Relaxed structures: In0.25Ga0.75As/InAs on InP(001)

Each layer is strained to the substrate's lattice, and an alloy is one quasirandom cell.

A superlattice of the two layers (As48Ga17In31), relaxed in r2SCAN:
96
Lattice="8.3226 0 0 0 8.3226 0 0 0 35.858" pbc="T T T"
In 8.28 0.001 0.636
Ga 4.2 4.159 0.647
Ga 8.279 4.158 0.637
Ga 4.209 0.003 0.655
As 2.076 4.159 1.921
As 2.176 0.003 2.001
As 6.24 4.152 2.096
As 6.155 0.009 2.175
In 2.094 2.102 3.519
Ga 6.222 2.095 3.539
In 2.094 6.222 3.511
Ga 6.223 6.228 3.497
As 8.212 6.242 4.944
As 4.248 2.091 5.011
As 8.231 2.08 4.983
As 4.269 6.23 4.971
Ga 4.211 4.179 6.33
Ga 8.267 4.179 6.324
Ga 4.213 8.303 6.336
Ga 8.269 8.304 6.329
As 2.09 4.25 7.603
As 2.079 8.231 7.629
As 6.227 4.162 7.738
As 6.243 0 7.764
In 2.102 2.094 9.093
Ga 6.229 2.098 9.105
Ga 2.099 6.224 9.074
Ga 6.232 6.226 9.098
As 8.316 6.153 10.415
As 8.22 2.172 10.504
As 4.179 6.242 10.491
As 4.272 2.078 10.578
Ga 4.211 4.181 11.897
Ga 8.269 4.185 11.892
Ga 4.222 8.302 11.908
In 8.273 8.3 11.912
As 2.078 4.165 13.154
As 2.186 8.321 13.247
As 6.238 4.186 13.358
As 6.148 8.305 13.448
In 2.099 2.108 14.755
Ga 6.219 2.103 14.763
In 2.099 6.217 14.762
Ga 6.218 6.225 14.795
As 4.257 2.104 16.232
As 8.224 2.084 16.186
As 4.25 6.221 16.248
As 8.23 6.241 16.201
In 4.195 0.004 17.792
In 8.284 0.004 17.778
In 4.196 4.159 17.834
In 8.284 4.16 17.784
As 2.074 0.004 19.319
As 2.065 4.16 19.336
As 6.244 0.002 19.397
As 6.255 4.16 19.415
In 2.075 2.078 20.916
In 2.075 6.247 20.912
In 6.245 2.077 20.965
In 6.245 6.247 20.963
As 0.012 2.079 22.514
As 4.146 2.08 22.507
As 0.013 6.244 22.512
As 4.146 6.243 22.505
In 0.005 0 24.083
In 4.154 0 24.08
In 0.006 4.162 24.082
In 4.154 4.162 24.08
As 6.241 0 25.647
As 2.079 0 25.656
As 2.08 4.161 25.659
As 6.241 4.161 25.65
In 2.078 2.078 27.227
In 6.244 2.078 27.225
In 2.078 6.245 27.226
In 6.244 6.245 27.225
As 0.002 2.076 28.806
As 4.159 2.069 28.792
As 0.002 6.246 28.805
As 4.159 6.252 28.792
In 4.155 4.161 30.342
In 0.008 4.162 30.376
In 0.007 8.322 30.39
In 4.155 8.322 30.383
As 2.102 4.161 31.942
As 6.224 4.161 31.909
As 2.084 -0.001 31.984
As 6.239 0 31.952
In 2.108 2.1 33.543
In 6.219 2.1 33.498
In 2.109 6.222 33.545
In 6.219 6.221 33.497
As 4.189 2.08 35.146
As 8.301 2.181 35.053
As 8.3 6.139 35.056
As 4.191 6.243 35.152
